Relaxed structures: amorphous Nb67La33 oxide

A learned potential made each cell by melting and quenching, and DFT then relaxed it at 0 K.

A cell of the glass, with its volume free (La11Nb21O69), relaxed in r2SCAN+rVV10:
101
Lattice="11.3237 0 0 0 11.3237 0 0 0 11.3237" pbc="T T T"
O 7.853 1.614 0.457
O 7.844 8.169 0.463
O 10.526 9.184 0.532
O 5.12 1.19 0.744
Nb 2.162 1.051 0.83
O 2.876 7.804 0.811
O 3.06 10.744 0.758
O 6.566 3.978 0.903
O 3.892 4.48 1.13
O 5.788 6.499 1.42
Nb 4.697 7.996 1.423
O 0.563 0.546 1.496
O 10.021 4.247 1.482
Nb 0.089 5.569 1.454
O 1.352 4.069 1.569
O 5.571 9.667 1.596
O 8.57 10.548 1.602
Nb 6.407 2.211 1.713
La 1.212 9.185 1.81
O 9.738 6.798 1.889
Nb 9.111 8.627 1.878
O 2.726 1.864 2.538
La 8.016 5.222 2.508
Nb 3.119 3.776 2.64
O 1.029 6.766 2.597
O 6.744 0.594 2.919
La 11.009 2.567 2.974
O 5.068 2.886 3.026
O 7.819 2.886 3.009
O 4.129 8.05 3.186
O 10.521 9.11 3.218
O 8.112 8.418 3.517
O 1.996 10.353 3.686
O 4.036 4.964 3.918
O 1.67 4.145 3.978
O 10.278 4.757 4.015
La 5.911 9.744 3.991
O 9.606 1.283 4.305
Nb 7.8 1.267 4.35
La 2.4 6.656 4.479
Nb 2.651 0.458 4.577
O 6.63 5.096 4.565
O 4.481 0.09 4.774
O 1.126 1.726 4.756
Nb 5.347 3.821 4.888
Nb 9.844 8.305 4.894
O 3.564 2.506 5.262
O 0.26 7.725 5.269
O 7.476 11.036 5.375
O 8.968 6.684 5.488
O 6.743 2.411 5.562
Nb 1.82 3.293 5.841
Nb 10.091 4.942 5.839
O 5.871 8.007 5.764
O 3.053 8.388 5.947
O 9.748 9.526 6.226
O 8.532 4.121 6.297
O 2.267 5.082 6.321
O 11.24 3.477 6.379
O 2.331 11.262 6.364
O 5.112 4.267 6.672
La 6.881 6.078 6.877
La 1.072 9.319 6.981
Nb 4.546 8.441 7.07
O 10.793 6.011 7.309
La 4.295 0.963 7.391
O 5.385 10.133 7.38
Nb 7.681 2.684 7.542
O 2.295 2.642 7.617
La 7.724 10.43 7.694
O 4.748 6.766 7.864
O 6.523 1.258 7.981
O 9.216 1.74 7.952
O 7.357 8.082 8.276
La 3.23 4.846 8.482
O 3.133 9.02 8.515
O 7.37 4.068 8.596
O 0.362 10.907 8.633
La 0.163 1.991 8.82
O 11.001 8.335 8.771
O 1.792 6.813 8.898
Nb 11.279 6.138 9.126
O 0.499 4.393 9.209
O 4.101 0.198 9.641
O 9.391 6.412 9.732
O 8.909 9.597 9.798
O 4.858 3.829 9.874
Nb 7.954 7.538 9.982
Nb 10.92 9.765 9.954
Nb 2.868 8.005 10.102
O 6.662 6.213 10.217
O 3.902 6.268 10.402
O 6.75 10.865 10.376
O 10.14 0.386 10.526
O 1.778 1.863 10.575
O 1.408 9.158 10.58
O 4.629 8.86 10.691
Nb 4.94 10.809 11.034
Nb 5.288 5.064 11.11
O 0.36 6.341 11.14
Nb 8.461 11.28 11.254

A cell of the glass, with its volume free (La10Nb22O70), relaxed in r2SCAN+rVV10:
102
Lattice="11.3565 0 0 0 11.3565 0 0 0 11.3565" pbc="T T T"
O 5.333 7.322 0.054
La 11.25 10.193 0.242
O 7.086 1.707 0.43
Nb 9.401 6.655 0.621
O 1.96 9.291 0.677
Nb 8.888 1.504 0.834
O 9.128 11.097 0.751
Nb 6.035 8.866 0.919
O 9.508 3.493 0.971
O 3.539 4.76 1.035
O 10.069 8.243 1.068
La 5.096 0.642 1.364
O 11.326 1.129 1.424
O 4.407 9.586 1.392
Nb 5.249 4.597 1.539
O 2.918 7.144 1.808
O 8.35 5.61 1.874
O 10.873 5.648 2.029
O 6.766 10.434 2.233
O 2.846 1.954 2.263
O 7.209 7.983 2.266
O 5.328 2.878 2.377
Nb 2.501 8.867 2.441
Nb 9.921 4.117 2.616
La 1.772 5.323 2.681
Nb 1.115 1.296 2.838
O 8.945 1.937 2.848
O 5.785 5.89 2.91
O 1.665 10.833 2.937
O 0.239 3.323 3.116
O 0.999 8.277 3.301
Nb 7.625 6.312 3.616
Nb 7.716 9.467 3.553
O 9.278 10.527 3.605
O 4.498 0.387 3.827
O 3.702 4.385 3.857
O 3.913 8.767 3.868
Nb 3.899 2.56 3.968
O 8.729 4.754 4.094
O 8.663 7.791 4.168
O 11.265 0.912 4.414
Nb 9.175 1.076 4.555
O 2.256 2.11 4.701
O 6.347 9.404 4.788
O 2.124 6.275 4.905
La 0.176 9.856 4.852
Nb 4.444 10.283 5.002
O 7.423 0.89 5.173
La 4.553 6.582 5.161
O 6.883 6.049 5.345
O 5.048 2.514 5.525
O 9.532 2.612 5.497
O 11.029 4.942 5.536
O 2.625 10.339 5.683
O 11.152 7.789 6.018
O 9.632 10.895 6.027
La 0.458 2.696 6.18
Nb 0.817 6.223 6.217
O 5.339 11.145 6.467
Nb 6.25 1.583 6.633
La 8.726 4.779 6.602
O 4.25 8.658 6.571
O 4.093 5.07 6.858
O 7.452 2.925 7.203
O 0.713 9.806 7.415
O 1.478 4.739 7.506
Nb 2.703 9.288 7.479
O 1.886 7.513 7.586
O 10.374 1.306 7.673
Nb 9.421 10.973 7.88
O 10.79 6.341 8.021
O 7.688 0.127 8.079
O 3.178 11.273 8.099
O 1.359 2.06 8.238
Nb 11.154 8.244 8.219
O 9.457 9.043 8.237
O 10.415 3.718 8.263
O 5.594 1.532 8.403
Nb 3.284 4.821 8.466
O 6.379 7.963 8.702
O 7.357 5.209 8.791
La 5.581 10.338 8.807
O 3.604 3.128 9.144
O 3.52 9.071 9.176
Nb 2.904 1.24 9.343
Nb 11.147 1.712 9.412
Nb 0.111 4.843 9.386
O 4.481 5.973 9.397
La 7.125 2.931 9.637
O 10.498 11.164 9.571
Nb 6.408 6.528 9.744
O 1.881 5.575 9.789
O 0.466 8.356 9.903
O 9.33 1.992 10.308
O 1.358 0.773 10.351
O 0.399 3.32 10.439
O 4.183 0.674 10.581
O 10.413 5.795 10.627
La 2.9 7.479 10.758
O 7.916 7.111 10.912
O 6.483 10.02 10.948
O 6.186 4.554 11.295

A cell of the glass, with its volume free (La11Nb21O69), relaxed in r2SCAN+rVV10:
101
Lattice="11.3394 0 0 0 11.3394 0 0 0 11.3394" pbc="T T T"
O 1.482 10.868 0.012
O 4.216 6.544 0.063
O 8.649 7.831 0.096
O 10.979 2.309 0.29
O 10.43 5.286 0.532
O 2.606 8.605 0.64
O 11.051 8.977 0.655
O 5.832 9.161 0.673
O 7.63 2.772 1.092
O 8.669 10.589 1.127
Nb 4.18 9.552 1.34
La 11.224 0.195 1.725
La 0.722 3.894 1.72
O 7.467 5.877 1.735
O 1.608 6.11 1.653
Nb 3.316 6.663 1.682
O 2.005 1.749 1.876
La 6.836 0.446 2.006
La 9.651 6.879 2.231
O 4.881 2.139 2.629
O 4.418 10.932 2.582
La 6.384 4.164 2.731
O 3.947 8.159 2.728
O 4.273 5.501 2.804
Nb 3.311 1.239 3.07
O 10.725 2.221 3.288
O 10.744 5.048 3.397
O 0.021 8.504 3.531
O 1.546 10.901 3.461
O 7.705 2.089 3.584
O 9.503 11.225 3.616
O 1.937 4.154 3.772
O 8.57 8.391 3.755
Nb 9.3 1.692 4.337
O 8.027 4.789 4.427
O 6.841 10.514 4.439
Nb 0.985 9.544 4.626
O 2.867 1.845 4.705
Nb 8.759 9.779 4.841
Nb 0.576 4.644 4.865
La 3.673 6.354 5.08
O 2.491 8.565 5.094
O 1.399 6.124 5.565
O 4.274 11.047 5.621
O 10.536 9.899 5.748
O 5.632 1.886 5.82
O 8.441 0.462 5.866
O 5.303 4.673 5.878
O 9.489 2.724 5.996
Nb 6.017 11.266 5.998
Nb 8.546 4.758 6.127
O 10.271 5.353 6.225
O 5.207 7.622 6.261
O 0.888 3.546 6.433
O 8.168 9.011 6.497
O 1.383 10.7 6.551
La 2.138 1.673 6.835
O 7.655 6.218 6.941
Nb 5.542 3.287 7.016
Nb 6.792 7.887 7.207
La 3.373 9.349 7.164
O 7.558 3.414 7.261
O 0.471 8.178 7.261
O 5.821 9.856 7.298
Nb 8.566 1.541 7.487
O 2.979 6.759 7.597
Nb 11.324 9.809 7.719
O 6.892 0.762 7.799
O 3.76 3.234 7.812
La 0.728 5.717 7.92
O 10.161 0.612 7.986
O 3.678 0.214 8.542
O 5.83 2.966 9.042
O 6.691 7.945 9.011
O 1.607 9.999 9.012
O 10.111 6.369 9.121
O 1.103 1.397 9.219
O 10.807 3.73 9.249
O 4.99 5.557 9.156
Nb 3.5 6.784 9.383
O 4.112 8.527 9.366
O 8.661 2.096 9.518
O 10.672 9.191 9.465
La 5.868 10.4 9.636
O 8.118 10.15 9.663
Nb 4.169 3.792 9.828
O 2.593 4.855 9.761
Nb 10.659 1.66 9.922
O 1.586 7.311 9.926
Nb 2.676 0.484 10.097
O 7.898 4.632 10.239
Nb 9.755 4.976 10.182
O 3.306 2.21 10.549
O 10.349 0.049 10.709
Nb 7.038 2.721 10.697
Nb 1.083 8.994 10.712
O 6.434 0.98 10.999
Nb 9.208 9.567 10.969
La 6.643 6.582 11.073
O 3.989 10.865 11.18
O 5.44 3.887 11.326

A cell of the glass, with its volume free (La10Nb22O70), relaxed in r2SCAN+rVV10:
102
Lattice="11.4624 0 0 0 11.4624 0 0 0 11.4624" pbc="T T T"
O 5.504 6.863 0.003
O 6.404 10.672 0.249
O 3.409 4.975 0.32
O 1.207 9.597 0.282
Nb 2.747 10.525 0.258
O 5.77 4.163 0.393
Nb 5.442 8.866 0.552
La 7.753 6.04 0.766
O 9.849 9.403 1.179
Nb 2.561 6.477 1.274
O 10.796 0.628 1.452
O 8.038 2.145 1.466
O 1.137 5.104 1.524
O 10.851 6.993 1.45
O 3.885 7.847 1.584
O 4.27 10.391 1.646
O 9.538 4.691 1.655
O 2.055 0.176 1.801
Nb 0.831 1.658 1.788
Nb 4.134 3.655 1.835
O 5.27 2.154 2.143
O 2.481 2.944 2.056
La 8.569 11.282 2.09
O 6.252 8.986 2.41
O 11.086 3.137 2.581
Nb 11.143 5.326 2.57
O 4.039 5.472 2.594
O 8.338 7.295 2.723
Nb 10.178 8.368 2.722
Nb 8.687 3.285 2.774
O 7.361 4.55 2.917
O 2.034 6.989 3.138
O 6.429 0.221 3.372
Nb 5.1 10.306 3.397
O 0.12 9.252 3.537
O 9.295 1.44 3.726
O 0.845 1.338 3.826
Nb 4.044 7.028 3.83
O 8.855 9.547 3.761
O 10.683 6.696 3.922
O 4.332 3.394 4.102
O 5.918 6.864 4.146
O 3.755 8.961 4.104
O 4.009 0.235 4.185
Nb 5.354 1.842 4.215
O 0.701 4.665 4.227
Nb 7.422 8.289 4.189
La 1.736 10.64 4.291
O 7.162 2.569 4.473
Nb 0.019 2.892 4.58
O 9.597 3.862 4.551
O 6.159 9.583 4.99
O 3.432 6.186 5.318
La 7.576 5.141 5.37
La 1.052 6.701 5.472
Nb 8.627 1.663 5.56
O 8.119 7.412 5.586
O 1.401 2.915 5.913
O 10.561 1.819 6.021
O 5.081 1.679 6.078
O 7.916 0.168 6.173
O 1.57 8.89 6.199
O 1.281 0.141 6.62
La 3.695 3.787 6.626
O 8.184 2.97 6.87
O 5.987 4.413 6.96
La 5.688 10.955 7.007
O 2.065 5.383 7.431
Nb 0.448 2.02 7.547
O 8.879 5.49 7.586
Nb 1.819 10.094 7.611
O 3.643 10.252 7.78
O 11.144 3.624 8.108
O 2.247 2.111 8.363
Nb 7.124 3.62 8.372
O 10.982 0.909 8.624
O 6.861 10.372 8.833
O 6.193 2.207 9.02
Nb 9.928 5.012 8.954
O 0.145 6.244 8.96
O 0.821 9.608 9.073
O 3.679 4.07 9.3
Nb 2.05 5.614 9.272
O 3.732 6.546 9.43
O 8.71 3.588 9.522
O 6.519 5.153 9.47
O 9.565 9.482 9.799
Nb 2.491 2.533 10.233
O 1.352 4.111 10.194
Nb 7.863 10.04 10.315
O 2.449 0.325 10.407
Nb 4.93 5.376 10.433
O 9.409 6.085 10.449
La 10.997 11.329 10.613
La 11.077 7.861 10.666
O 4.097 9.388 10.809
O 8.615 0.207 10.985
O 1.778 6.901 11.072
O 7.274 8.42 11.246
La 6.303 1.692 11.394
O 0.939 2.025 11.375
O 3.94 2.338 11.365

A cell of the glass, with its volume free (La10Nb22O70), relaxed in r2SCAN+rVV10:
102
Lattice="11.2105 0 0 0 11.2105 0 0 0 11.2105" pbc="T T T"
O 3.678 3.235 0.079
Nb 3.509 5.063 0.136
O 5.713 5.553 0.327
La 1.355 2.273 0.484
O 5.277 10.459 0.467
O 10.857 10.837 0.545
O 5.879 1.773 0.947
O 7.837 11.132 0.858
O 8.522 2.687 0.953
O 3.031 0.577 1.088
Nb 6.779 9.572 1.261
La 10.257 6.6 1.596
Nb 4.645 0.754 1.919
O 7.927 6.266 1.947
O 5.496 8.027 1.853
O 3.782 5.503 1.98
Nb 6.175 5.981 2.197
O 3.087 8.806 2.181
O 11.022 8.666 2.328
O 1.72 3.773 2.547
O 10.819 1.816 2.596
O 1.165 6.548 2.648
O 7.842 9.367 2.845
La 10.076 10.716 2.896
O 10.24 4.509 3.025
O 5.476 10.47 2.959
O 6.295 4.353 3.099
O 1.36 10.56 3.199
La 8.188 3.018 3.293
Nb 1.465 8.441 3.297
O 4.302 1.888 3.351
Nb 2.51 5.341 3.532
Nb 4.534 8.44 3.588
O 7.881 0.757 3.784
Nb 0.401 2.967 3.792
O 5.584 6.73 3.913
O 9.838 6.98 4.027
O 3.095 7.115 4.093
O 3.716 4.366 4.649
O 3.22 9.541 4.621
Nb 7.22 10.377 4.563
O 1.785 1.935 4.688
O 1.036 4.907 4.829
Nb 10.046 5.413 4.825
O 8.283 4.829 5.025
O 0.818 8.559 5.005
O 5.802 9.003 4.96
Nb 1.754 11.115 4.968
O 10.445 3.19 5.223
O 8.766 9.744 5.215
O 11.123 11.197 5.219
Nb 4.031 2.417 5.294
La 6.033 5.166 5.609
O 3.657 0.607 5.656
O 5.758 2.798 5.722
O 6.513 11.131 6.319
O 10.459 5.795 6.738
O 4.634 6.769 6.711
La 10.609 9.293 6.746
La 4.409 9.798 6.806
O 1.789 10.424 6.87
O 3.284 3.041 6.989
La 1.128 3.997 7.12
O 8.721 1.323 7.249
O 0.593 1.69 7.56
O 8.642 7.301 7.88
Nb 7.459 0.16 7.993
O 7.415 4.881 7.97
O 9.916 3.633 8.095
O 8.641 9.865 8.107
O 2.29 5.929 8.232
Nb 9.252 5.454 8.264
O 3.712 0.225 8.399
Nb 1.847 0.348 8.534
Nb 4.173 6.739 8.464
Nb 10.163 1.754 8.611
O 0.594 8.185 8.593
O 6.322 9.552 8.599
O 3.691 8.508 8.657
O 10.969 10.925 8.797
La 4.455 2.401 9.129
O 6.106 6.982 9.092
O 6.297 0.958 9.237
Nb 7.694 8.414 9.161
O 4.6 4.891 9.332
O 2.181 1.966 9.503
O 10.852 5.745 9.482
Nb 1.181 6.784 9.626
O 8.703 0.899 9.716
Nb 6.668 5.136 9.866
O 6.771 3.305 10.144
O 8.401 5.798 10.143
O 1.8 10.407 10.06
O 10.811 2.35 10.21
O 9.485 8.744 10.192
Nb 11.076 9.681 10.399
O 3.24 6.863 10.461
Nb 7.55 1.618 11.107
O 1.657 5.003 11.112
O 0.878 8.058 11.124
O 7.215 8.429 11.073
La 3.463 9.2 11.108
